Relaxed structures: amorphous Fe45B30Co17Ta8

A learned potential made each cell by melting and quenching, and DFT then relaxed it at 0 K.

A cell of the glass, with its volume free (B29Co17Fe44Ta8), relaxed in r2SCAN:
98
Lattice="9.9949 0 0 0 9.9949 0 0 0 9.9949" pbc="T T T"
Fe 8.55 4.9 0.259
Co 3.549 0.529 0.422
B 1.68 9.699 0.353
Fe 1.464 1.809 0.508
Co 3.407 3.894 0.58
Co 1.012 4.2 0.554
Fe 6.692 6.778 0.552
Co 3.366 8.184 0.773
Ta 6.093 4.386 1.045
Fe 5.082 2.121 1.054
Ta 6.826 0.242 1.172
Fe 9.394 7.013 1.2
Fe 1.673 6.424 1.335
B 5.44 8.284 1.447
B 1.301 8.38 1.442
Fe 9.097 2.395 1.51
Fe 4.082 6.05 1.579
Fe 9.665 9.69 1.655
B 7.058 2.386 1.97
B 3.526 1.751 2.249
B 2.283 4.641 2.161
B 7.833 5.792 2.166
Fe 7.596 7.988 2.488
Co 4.428 9.881 2.548
Fe 2.043 0.057 2.6
Co 1.808 2.686 2.585
B 2.664 7.866 2.594
Ta 9.942 4.871 2.702
B 0.3 1.29 2.885
Fe 4.062 3.921 3.093
Fe 4.893 7.655 3.211
Fe 7.567 3.871 3.333
Fe 6.099 5.721 3.32
Fe 5.577 1.863 3.42
Fe 2.62 6.062 3.625
Ta 0.56 7.765 3.642
Ta 8.12 1.138 3.768
B 1.867 4.159 3.887
Co 6.415 9.479 3.95
B 1.491 1.45 4.133
Co 8.394 6.407 4.199
Fe 0.038 2.917 4.404
B 8.38 8.587 4.37
B 6.732 7.512 4.547
B 4.553 9.974 4.549
Fe 3.465 1.977 4.598
Fe 3.1 8.355 4.58
Fe 0.125 0.014 4.753
B 2.244 0.191 4.987
B 8.817 4.594 4.975
Fe 0.668 5.499 4.992
Fe 4.525 6.04 5.016
Fe 5.277 3.684 5.2
Fe 7.605 3.023 5.533
B 2.079 6.817 5.563
Fe 2.691 4.377 5.752
Fe 5.284 8.325 5.815
B 9.38 1.763 5.996
Ta 5.883 1.242 6.081
Co 1.577 1.82 6.203
Fe 9.47 7.681 6.204
Fe 7.586 9.269 6.17
Ta 6.879 5.625 6.283
B 9.227 5.711 6.312
Fe 3.647 0.125 6.509
Fe 1.643 8.717 6.486
Co 9.705 3.82 6.794
B 4.588 4.81 6.836
Fe 3.706 6.941 7.057
Fe 9.714 0.014 7.182
Fe 3.772 2.702 7.2
Co 1.2 5.99 7.307
Co 8.117 1.986 7.53
B 5.422 9.324 7.583
B 0.205 1.953 7.697
Co 6.056 3.565 7.698
B 3.07 5.005 7.674
B 8.534 8.421 7.899
Fe 6.575 7.525 7.998
B 7.99 4.024 8.116
Fe 1.748 3.476 8.33
Fe 8.784 6.3 8.297
Co 7.198 0.049 8.414
Fe 1.918 0.769 8.373
Fe 3.356 8.827 8.52
Fe 5.023 1.123 8.624
B 6.944 5.349 8.754
Fe 4.879 5.642 8.881
Ta 0.754 8.083 9.035
Co 9.492 3.109 9.206
B 3.331 2.249 9.297
B 4.893 3.179 9.269
Co 2.556 5.917 9.321
Fe 9.353 0.703 9.47
B 0.483 5.782 9.474
Co 5.442 8.765 9.582
Fe 7.149 2.422 9.68
Fe 8.184 8.515 9.903

A cell of the glass, with its volume free (B31Co17Fe46Ta8), relaxed in r2SCAN:
102
Lattice="10.0883 0 0 0 10.0883 0 0 0 10.0883" pbc="T T T"
Co 7.244 6.632 0.204
Co 0.992 7.659 0.204
Fe 1.298 4.756 0.29
Fe 7.765 0.338 0.452
B 4.721 7.065 0.456
B 1.692 0.863 0.668
B 9.166 6.887 0.787
Ta 3.411 9.221 0.887
Ta 2.974 2.648 1.03
Fe 7.531 2.681 1.006
Fe 5.474 0.944 1.143
Fe 9.106 4.832 1.364
Fe 2.789 6.711 1.591
Fe 8.552 8.671 1.602
Ta 0.103 2.349 1.687
Co 6.021 8.305 1.735
Fe 5.386 3.408 1.801
B 7.049 4.686 1.812
Fe 5.371 5.878 1.937
Fe 0.853 9.419 1.877
B 3.647 4.767 1.991
B 6.745 10.027 2.322
Fe 0.442 6.741 2.359
B 4.248 1.714 2.741
Fe 1.739 4.629 2.672
B 4.338 7.795 2.724
Co 2.415 0.792 2.794
Fe 8.399 0.935 2.886
Ta 7.87 6.567 2.892
Fe 4.673 9.86 3.317
B 0.337 0.757 3.39
Fe 7.925 3.575 3.36
B 9.981 4.163 3.492
Fe 6.184 1.75 3.567
Fe 3.941 3.585 3.622
B 5.768 7.103 3.61
Fe 2.462 8.341 3.621
Fe 9.813 8.656 3.655
Co 3.753 6.075 3.805
Fe 1.656 2.686 4.039
Fe 5.899 4.858 4.141
Fe 7.109 9.117 4.118
Fe 1.254 6.098 4.478
B 9.141 0.173 4.611
Fe 9.498 2.249 4.645
B 9.023 5.32 4.57
B 9.303 7.013 4.704
Fe 3.784 1.632 4.94
Fe 4.733 8.168 5.015
B 3.342 9.748 5.025
Fe 1.332 0.267 5.071
B 5.618 0.318 5.189
B 3.042 6.981 5.444
Fe 7.08 6.607 5.517
Co 7.519 1.118 5.693
Fe 0.394 4.185 5.677
Co 0.978 8.063 5.657
Fe 5.624 2.8 5.784
Fe 7.89 3.967 5.771
Ta 3.215 4.449 5.933
Fe 8.838 8.688 5.949
B 9.583 0.735 6.181
B 6.005 4.85 6.266
Co 6.414 8.875 6.448
B 2.919 0.64 6.541
Co 9.372 6.151 6.546
Fe 1.688 2.303 6.594
Co 2.986 8.701 6.822
Fe 1.876 6.411 6.965
Fe 4.83 6.692 6.952
B 3.833 2.317 7.081
Fe 5.097 0.616 7.259
Co 9.442 2.384 7.27
Co 0.912 0.085 7.434
B 8.975 4.399 7.526
Co 4.922 4.346 7.836
Fe 7.776 7.504 7.837
Co 7.186 5.334 7.865
Ta 8.239 0.017 8.013
Fe 0.931 4.456 7.968
Fe 0.257 8.025 8.025
Ta 7.103 2.704 8.055
B 3.048 5.342 8.247
Fe 2.852 3.365 8.597
B 3.75 9.213 8.636
Fe 2.801 0.948 8.701
B 1.418 6.275 8.9
B 1.995 9.019 8.923
B 5.399 6.165 8.995
Fe 3.334 7.252 9.017
B 6.263 0.795 9.092
Co 9.414 6.072 9.071
Fe 0.871 2.216 9.176
Ta 5.897 8.581 9.22
B 4.637 0.387 9.411
Fe 4.927 2.459 9.399
Co 9.086 3.727 9.446
B 8.932 1.746 9.541
B 8.697 8.216 9.621
Fe 0.072 9.992 9.794
Fe 6.366 4.477 9.913
Co 3.964 5.023 10.085

A cell of the glass, with its volume free (B29Co17Fe44Ta8), relaxed in r2SCAN:
98
Lattice="9.9999 0 0 0 9.9999 0 0 0 9.9999" pbc="T T T"
Fe 8.119 1.002 0.017
Ta 2.534 1.488 0.178
Co 7.791 5.172 0.279
B 6.278 6.502 0.535
Co 0.54 7.747 0.468
B 6.032 1.246 0.64
B 4.603 0.157 0.831
Co 0.207 0.242 0.932
Fe 4.059 6.273 1.018
Ta 2.756 8.557 1.042
Co 6.698 9.473 1.324
Fe 0.183 4.503 1.393
Fe 4.533 2.623 1.528
Fe 2.689 4.117 1.45
Fe 5.689 4.738 1.547
Fe 7.039 2.737 1.576
Co 9.176 2.42 1.878
Fe 9.207 6.649 2.129
B 1.613 0.216 2.309
Co 6.731 7.049 2.314
Fe 4.82 8.56 2.429
Fe 1.648 6.371 2.471
Fe 8.265 0.443 2.642
Fe 1.372 2.322 2.55
Co 3.437 0.655 2.68
Co 0.295 8.722 2.653
Fe 8.024 4.602 2.753
B 8.152 8.382 2.8
Fe 5.679 1.035 2.94
B 3.536 6.981 2.874
B 1.588 4.38 3.28
Co 4.02 5.049 3.316
B 9.898 3.517 3.435
B 6.341 5.6 3.716
Fe 2.485 8.47 3.73
Fe 3.248 2.888 3.863
Ta 5.928 3.395 4.028
B 0.755 7.337 4.138
Fe 6.644 9.246 4.055
Co 9.903 5.396 4.205
B 4.4 9.492 4.178
Fe 9.397 1.557 4.277
B 7.006 1.432 4.61
Fe 7.792 6.965 4.614
Ta 1.738 0.77 4.69
B 7.697 4.968 4.707
Ta 4.964 7.168 4.737
Fe 9.2 8.944 4.687
Fe 2.393 5.959 4.938
Fe 1.295 3.541 5.228
Fe 4.646 1.234 5.288
Fe 8.358 3.271 5.438
B 3.319 9.128 5.501
B 9.829 7.028 5.553
Co 4.073 3.876 5.897
B 7.02 8.428 5.862
Co 6.234 5.11 6.045
Fe 1.389 8.325 6.025
B 9.985 2.197 6.148
B 2.878 2.336 6.065
Fe 7.573 0.39 6.197
Co 5.155 9.085 6.371
Fe 8.838 5.55 6.472
Fe 9.949 0.317 6.578
Fe 6.328 2.457 6.608
B 9.872 3.775 6.848
Fe 4.152 5.934 6.935
Fe 2.671 0.413 6.998
B 2.27 6.812 7
Fe 8.777 8.17 7.038
B 3.317 8.312 7.09
Fe 6.67 7.096 7.349
Fe 1.892 4.806 7.43
Fe 1.412 2.403 7.643
B 5.268 4.019 7.593
Co 4.204 2.09 7.719
Fe 8.647 2.068 7.873
Fe 7.485 4.308 7.931
Fe 0.491 6.863 8.032
B 4.882 7.934 8.004
B 8.594 9.916 8.207
Ta 6.26 0.147 8.415
B 8.457 6.224 8.424
Ta 0.913 9.439 8.668
Fe 9.796 4.41 8.781
Co 3.179 7.117 8.815
Fe 3.76 9.583 8.829
Fe 5.531 5.701 8.885
Fe 3.793 3.962 9.241
Co 6.198 2.909 9.271
B 1.691 3.672 9.458
B 4.682 1.48 9.579
Fe 0.192 2.28 9.806
B 8.289 3.188 9.813
Ta 8.169 8.112 9.77
Fe 1.72 5.752 9.931
B 9.54 6.139 9.891
Co 5.327 8.097 9.944

A cell of the glass, with its volume free (B31Co17Fe46Ta8), relaxed in r2SCAN:
102
Lattice="10.0841 0 0 0 10.0841 0 0 0 10.0841" pbc="T T T"
Fe 3.291 3.332 0.047
B 9.565 4.656 0.215
Fe 3.338 7.562 0.176
Fe 8.415 9.398 0.292
B 5.403 3.541 0.432
B 1.54 1.91 0.456
B 0.228 8.654 0.548
B 6.893 0.787 0.634
Co 7.265 2.7 0.626
Fe 9.47 6.745 0.635
Fe 4.77 5.58 0.684
Co 1.744 5.349 0.928
Co 9.733 2.715 0.959
Fe 4.95 9.587 1.024
Fe 6.729 7.547 1.144
Co 7.64 5.118 1.246
Co 3.29 1.29 1.409
B 2.898 9.306 1.55
B 8.458 1.314 1.724
Fe 1.562 7.719 1.898
Ta 0.724 0.297 2.028
B 6.194 3.984 2.008
Fe 4.046 4.01 2.328
Fe 9.856 4.665 2.346
Co 4.078 7.75 2.306
Fe 7.237 9.761 2.341
Fe 1.696 2.816 2.446
B 3.276 5.97 2.367
B 8.334 6.559 2.405
Co 9.184 8.483 2.368
Ta 5.62 1.757 2.542
B 9.756 2.138 2.888
Co 7.916 3.095 2.941
Fe 5.754 6.073 2.902
B 5.732 8.529 2.949
Co 1.88 4.937 3.484
Fe 0.047 6.726 3.522
Ta 3.378 9.953 3.679
Fe 7.475 7.752 3.882
Fe 8.656 0.701 4.003
Co 3.434 2.51 3.99
Fe 8.186 5.276 4.042
Fe 2.501 7.226 4.135
Fe 5.883 3.978 4.246
Co 9.906 3.314 4.463
Fe 0.459 8.811 4.473
Co 6.172 9.861 4.473
Fe 3.902 5.308 4.703
Fe 4.811 7.851 4.691
B 0.307 5.209 4.849
Ta 1.012 1.175 4.869
B 4.852 1.321 4.89
Co 6.778 2.012 4.943
B 8.046 3.518 5.17
B 8.248 9.068 5.185
Fe 6.314 6.224 5.359
Fe 2.009 3.685 5.533
B 4.581 9.698 5.799
B 7.587 0.435 5.917
Fe 2.631 8.876 5.911
B 7.779 5.032 6.039
Fe 4.5 3.106 6.158
Fe 1.619 6.225 6.165
Ta 9.052 7.023 6.18
Fe 3.152 1.182 6.267
Co 8.787 2.019 6.452
B 5.211 4.958 6.462
B 0.807 8.395 6.649
Fe 9.645 4.406 6.658
Ta 6.543 8.497 6.727
Fe 9.396 9.848 6.664
B 3.367 4.824 6.822
Fe 4.199 6.822 6.802
Fe 5.77 1.025 6.873
Fe 6.846 3.427 6.976
Fe 0.929 2.302 7.171
B 1.546 4.5 7.441
B 1.518 9.948 7.555
Co 6.85 5.755 7.657
B 2.883 3.297 7.771
B 4.231 2.074 7.946
Fe 2.23 7.745 8.022
Ta 4.034 9.588 8.135
B 8.288 9.393 8.294
Fe 4.907 4.298 8.445
Co 7.514 1.281 8.581
Fe 0.234 5.838 8.555
Co 10.077 8.406 8.592
Fe 8.688 3.465 8.725
Fe 2.516 1.444 8.788
Fe 2.813 5.561 8.819
B 6.534 3.09 8.949
Fe 7.884 7.443 8.867
Fe 5.267 7.25 8.973
Ta 9.969 0.932 9.121
Fe 1.051 3.552 9.244
Fe 6.354 9.436 9.224
B 8.288 5.477 9.413
Fe 5.193 1.598 9.668
B 6.622 5.895 9.739
Fe 1.958 9.486 9.837
B 1.265 7.265 9.862
